Relaxed surfaces of Bi2KNaTi4O12 (R3)

Miller indices refer to the conventional cell with roughly a = 5.5 Å, c = 27.4 Å. A slab's termination, or an adsorbate's site, needn't be the most stable one. Unless it was free, the lattice is the bulk crystal's, which may come from another functional.

A (10-11) slab (6 Bi, 3 K, 3 Na, 36 O and 12 Ti atoms), relaxed in r2SCAN with the first 23 atoms held:
60
Lattice="5.5076 0 0 -2.7538 9.311 0 0 0 29.4871" pbc="T T F"
O 1.572 6.206 12.308
O 2.624 1.574 12.48
K 0 1.85 12.486
O -1.278 6.293 12.808
Ti 2.754 7.835 13.062
O 1.239 8.809 13.462
Bi 2.754 4.752 13.596
O 0.304 4.25 13.696
O -1.511 8.889 13.926
Ti 2.754 0.957 14.254
O 4.242 1.976 14.797
O 2.46 6.643 14.826
Na 0 7.083 14.806
O 1.396 2.014 15.019
Ti 0 3.639 15.403
O 3.989 4.609 15.768
Bi 0 0.503 15.946
O 0.272 9.255 16.041
O 1.215 4.699 16.287
Ti 2.754 6.063 16.596
O -1.182 7.021 17.007
O -0.13 2.389 17.179
K 2.754 2.664 17.185
O -0.045 5.584 7.524
K 2.702 1.163 7.55
O -0.108 1.359 7.926
Ti -0.091 7.012 8.658
O -1.475 8.141 8.65
Bi -0.156 3.826 8.818
O 3.237 3.559 9.012
O 1.34 8.086 8.979
Ti -0.011 0.278 9.294
O 1.54 1.228 10.059
O -0.332 5.889 10.152
Na 2.76 6.405 10.23
O 4.139 1.226 10.307
Ti 2.752 2.836 10.661
O 1.209 3.816 11.003
Bi -0.029 9.081 11.225
O -2.451 8.441 11.373
O 3.949 3.9 11.628
Ti -0.001 5.218 11.952
O 1.48 7.085 17.531
Ti -0.159 8.633 17.742
O 1.096 0.276 18.009
Bi 0.047 5.473 18.177
O 3.111 5.077 18.386
O 3.625 0.279 19.03
Ti 0.098 1.96 19.149
O -0.552 7.299 19.404
O 1.507 3.044 19.549
Na 2.644 7.96 19.472
O 4.202 2.965 19.801
Ti 2.864 4.403 20.009
O 0.604 0.703 20.49
O 1.342 5.645 20.45
Bi 2.672 0.775 20.928
Ti -0.138 6.579 21.01
O -1.549 5.396 21.164
O 0.07 8.157 21.863

A (10-14) slab (12 Bi, 6 K, 6 Na, 72 O and 24 Ti atoms), relaxed in r2SCAN with the first 48 atoms held:
120
Lattice="11.0152 0 0 0 11.163 0 0 0 27.3201" pbc="T T F"
Bi 2.754 0.42 11.7
Bi 8.261 0.42 11.7
Bi 2.754 6.001 11.7
Bi 8.261 6.001 11.7
Na 0 8.625 11.816
Na 5.508 8.625 11.816
K 0 2.902 11.914
K 5.508 2.902 11.914
O 2.624 2.649 12.025
O 8.131 2.649 12.025
O 0.304 5.588 12.001
O 5.811 5.588 12.001
O 2.46 8.234 12.019
O 7.968 8.234 12.019
O 0.272 11.116 12.021
O 5.779 11.116 12.021
O 3.989 6.787 13.73
O 9.497 6.787 13.73
Ti 0 0.127 13.838
Ti 5.508 0.127 13.838
O 3.993 1.179 13.791
O 9.5 1.179 13.791
Ti 0 5.753 13.807
Ti 5.508 5.753 13.807
O 4.326 9.496 13.839
O 9.833 9.496 13.839
Ti 2.754 2.837 13.894
Ti 8.261 2.837 13.894
Ti 2.754 8.454 13.869
Ti 8.261 8.454 13.869
O 4.242 3.989 13.958
O 9.749 3.989 13.958
O 1.396 4.117 14.143
O 6.904 4.117 14.143
O 1.243 1.447 14.177
O 6.751 1.447 14.177
O 1.215 7.086 14.163
O 6.722 7.086 14.163
O 1.476 9.785 14.257
O 6.983 9.785 14.257
Bi 0 3.137 15.62
Bi 5.508 3.137 15.62
Bi 0 8.719 15.62
Bi 5.508 8.719 15.62
Na 2.754 0.179 15.736
Na 8.261 0.179 15.736
K 2.754 5.619 15.834
K 8.261 5.619 15.834
K 2.642 0.067 7.684
K 8.263 0.212 7.752
Bi 0.053 3.125 7.884
O 2.668 2.757 7.954
O 8.185 8.278 8.013
Bi 5.597 8.581 7.953
O 10.938 0.735 8.109
O 10.635 5.454 8.09
Na 8.269 5.79 8.116
O 5.306 10.964 8.072
O 8.904 2.961 8.166
Na 3.005 5.974 8.197
O 5.373 6.273 8.153
O 3.405 8.457 8.206
Ti 2.782 2.898 9.654
O 0.972 3.851 9.696
Ti 8.299 8.482 9.726
Ti 5.43 0.085 9.805
Ti 10.983 0.123 9.775
Ti 8.228 3.047 9.849
O 6.721 4.068 9.761
Ti 5.498 5.669 9.823
Ti 10.949 5.713 9.804
O 6.47 9.346 9.788
O 1.211 9.66 9.764
O 1.599 6.704 9.928
Ti 2.703 8.627 9.881
O 7.042 1.142 10
O 3.841 4.45 10.018
O 7.145 6.704 10.024
O 1.564 1.202 10.09
O 9.365 9.998 10.054
O 4.142 1.454 10.172
O 9.366 4.462 10.338
O 9.718 7.11 10.317
O 9.652 1.425 10.353
O 3.878 9.998 10.376
O 4.22 7.056 10.48
O 3.094 8.48 16.044
O 5.102 10.96 16.038
O 2.952 2.609 16.09
O 8.491 2.679 16.057
O 10.823 5.338 16.145
O 8.646 8.42 16.069
O 10.848 10.96 16.118
O 5.529 5.216 16.395
Ti 8.272 2.346 17.817
Ti 2.708 2.702 17.844
O 1.472 7.055 17.794
Ti 2.846 8.314 17.797
Ti 8.335 8.76 17.821
O 6.841 9.838 17.777
Ti 5.47 11.151 17.775
O 6.691 1.405 17.86
O 1.26 3.896 17.918
Ti 0.429 5.548 17.89
Ti 10.929 11.105 17.906
O 9.676 1.246 18.222
Ti 4.992 5.446 18.194
O 4.115 7.049 18.217
O 1.549 9.783 18.299
O 1.417 1.188 18.391
O 4.014 1.218 18.427
O 3.885 3.999 18.366
O 9.837 9.659 18.365
O 4.167 9.795 18.508
O 8.277 3.915 18.639
O 7.992 7.187 18.577
O 10.295 5.738 19.171
O 6.123 5.375 19.512
Bi 2.752 11.054 19.532
Bi 8.241 5.582 19.912

A (01-12) slab (6 Bi, 3 K, 3 Na, 36 O and 12 Ti atoms), relaxed in r2SCAN with the first 27 atoms held:
60
Lattice="5.5076 0 0 0 9.7097 0 0 0 28.9749" pbc="T T F"
O 1.572 4.11 12.051
O 4.242 8.913 12.182
O 0.304 1.726 12.319
O 3.026 6.533 12.287
O 1.396 8.839 12.394
Bi 2.754 2.214 12.475
O 4.229 3.944 12.531
Bi 0 7.068 12.475
Ti 0 0.366 13.517
Ti 2.754 5.17 13.499
O 3.989 1.038 14.306
O 1.239 5.828 14.321
O 2.46 3.273 14.466
O 5.378 8.121 14.466
K 2.754 8.36 14.605
Na 0 3.668 14.661
O 1.215 0.865 14.803
O 3.997 5.674 14.766
Ti 2.754 1.909 15.734
Ti 0 6.723 15.72
O 4.326 2.548 16.558
O 1.488 7.351 16.688
O 3.058 0.164 16.825
O 0.272 4.971 16.793
O 4.15 7.277 16.901
Bi 0 0.652 16.981
Bi 2.754 5.506 16.981
O 5.427 5.92 7.475
O 2.758 1.188 7.553
Bi 2.642 8.849 7.939
Bi 5.176 3.95 7.978
O 0.558 8.526 8.056
O 3.048 3.929 8.247
Ti 2.662 2.301 9.014
Ti 0.041 6.996 8.969
O 1.049 2.569 9.743
O 3.99 7.441 9.751
O 5.253 4.848 9.934
O 2.585 9.657 9.92
K 5.411 0.298 10.097
O 3.929 2.445 10.343
Na 2.833 5.285 10.251
O 1.344 7.138 10.275
Ti 5.505 3.479 11.235
Ti 2.735 8.284 11.207
O 1.469 2.381 17.035
Ti 2.796 8.431 18.017
Ti 0.052 3.636 18.085
O 1.295 9.203 18.82
Na 2.835 2.061 18.889
O 4.052 4.246 18.946
O 2.534 6.603 18.921
O 5.19 1.704 18.965
O 1.325 3.987 19.328
O 3.897 8.922 19.406
Ti 5.445 0.081 19.943
Ti 2.701 5.118 19.992
O 2.843 5.558 21.595
O 0.318 9.637 21.573
K 2.655 8.172 21.836

A (10-10) slab (14 Bi, 7 K, 7 Na, 84 O and 28 Ti atoms), relaxed in r2SCAN with the first 52 atoms held:
140
Lattice="5.5076 0 0 0 27.5229 0 0 0 26.4642" pbc="T T F"
Ti 0 0.145 11.616
O 3.058 3.485 11.628
Bi 0 3.996 11.616
Ti 0 7.125 11.616
O 2.624 10.23 11.563
K 0 10.501 11.616
Ti 0 13.95 11.616
O 3.026 17.19 11.613
Bi 0 17.757 11.616
Ti 0 20.94 11.616
O 2.46 23.998 11.56
Na 0 24.435 11.616
O 3.989 21.833 12.142
O 3.993 8.016 12.177
O 1.572 14.823 12.184
O 1.488 1.056 12.325
O 4.15 1.056 12.55
O 1.243 8.016 12.647
O 4.229 14.823 12.693
O 1.215 21.833 12.668
Ti 2.754 2.591 13.206
O 5.214 5.649 13.15
Na 2.754 6.086 13.206
Ti 2.754 9.319 13.206
O 0.304 12.659 13.218
Bi 2.754 13.17 13.206
Ti 2.754 16.299 13.206
O 5.378 19.404 13.153
K 2.754 19.675 13.206
Ti 2.754 23.124 13.206
O 0.272 26.365 13.203
Bi 2.754 26.932 13.206
O 1.235 3.485 13.731
O 1.239 17.19 13.766
O 4.326 23.998 13.774
O 4.242 10.23 13.914
O 1.396 10.23 14.14
O 3.997 17.19 14.237
O 3.968 3.485 14.258
O 1.476 23.998 14.283
O 2.624 1.056 14.743
O 2.46 14.823 14.74
K 0 1.327 14.796
Ti 0 4.775 14.796
O 3.026 8.016 14.793
Bi 0 8.583 14.796
Ti 0 11.766 14.796
Na 0 15.26 14.796
Ti 0 18.494 14.796
O 3.058 21.833 14.808
Bi 0 22.345 14.796
Ti 0 25.473 14.796
O 5.444 1.452 7.28
O 0 15.161 7.302
O 5.162 22.489 7.326
O 5.242 8.451 7.351
K 5.406 19.925 7.963
Bi 5.364 13.307 8.312
Bi 5.408 27.109 8.278
Na 0.086 6.328 8.351
O 3.253 13.094 8.544
O 3.338 26.733 8.53
Ti 0.069 9.465 8.64
Ti 5.352 2.671 8.653
O 2.488 6.292 8.75
Ti 5.406 16.358 8.684
O 2.628 19.981 8.656
Ti 0.123 23.29 8.711
O 3.892 3.61 8.864
O 1.698 10.363 8.911
O 3.989 17.377 8.89
O 1.796 24.133 8.883
O 1.186 3.699 9.253
O 4.197 10.494 9.305
O 1.307 17.292 9.268
O 4.279 24.197 9.581
Ti 2.743 18.74 9.823
O 5.318 1.143 9.892
Ti 2.729 5.01 9.852
Ti 2.8 11.921 9.871
O 5.193 14.896 9.926
Ti 2.824 25.611 9.903
K 2.64 1.464 9.95
O 0.404 8.195 10.047
Bi 2.755 8.683 9.987
O 0.435 21.946 10.034
Bi 2.798 22.412 10.037
Na 2.745 15.413 10.109
O 1.185 12.724 10.396
O 1.227 26.465 10.433
O 4.411 5.702 10.605
O 4.31 19.465 10.738
O 1.364 19.433 11.007
O 3.966 12.702 11.093
O 4 26.408 11.118
O 1.452 5.662 11.179
O 3.952 12.634 15.166
O 3.957 26.359 15.175
O 1.638 5.643 15.258
O 1.523 19.458 15.422
O 4.23 19.503 15.763
O 4.326 5.747 15.888
O 1.007 12.583 16.179
O 1.023 26.289 16.184
Bi 2.722 4.106 16.325
O 5.288 10.217 16.279
O 5.091 23.993 16.253
Na 2.771 24.466 16.268
O 0.417 3.559 16.381
O 0.408 17.327 16.415
Bi 2.705 17.936 16.39
Ti 2.87 0.187 16.536
Ti 2.851 7.106 16.547
K 2.704 10.511 16.484
Ti 2.895 13.984 16.495
Ti 2.898 20.94 16.567
O 4.404 14.953 16.852
O 4.3 1.182 17.12
O 1.363 8.198 17.138
O 1.528 22.218 17.103
O 1.629 1.121 17.536
O 4.062 8.098 17.598
O 1.728 14.915 17.575
O 4.233 21.766 17.602
Ti 0.171 2.312 17.722
O 2.431 5.734 17.717
O 3.491 12.615 17.736
Ti 0.194 16.008 17.684
Ti 0.033 23.046 17.735
O 3.431 26.266 17.683
Ti 5.501 9.214 17.775
O 2.549 19.584 17.789
Na 0.089 5.451 18.166
Bi 0.007 12.668 18.186
Bi 5.458 26.425 18.166
K 5.391 19.353 18.578
O 0.207 10.622 18.872
O 0.17 24.403 18.887
O 5.428 3.259 19.082
O 5.293 16.768 19.122
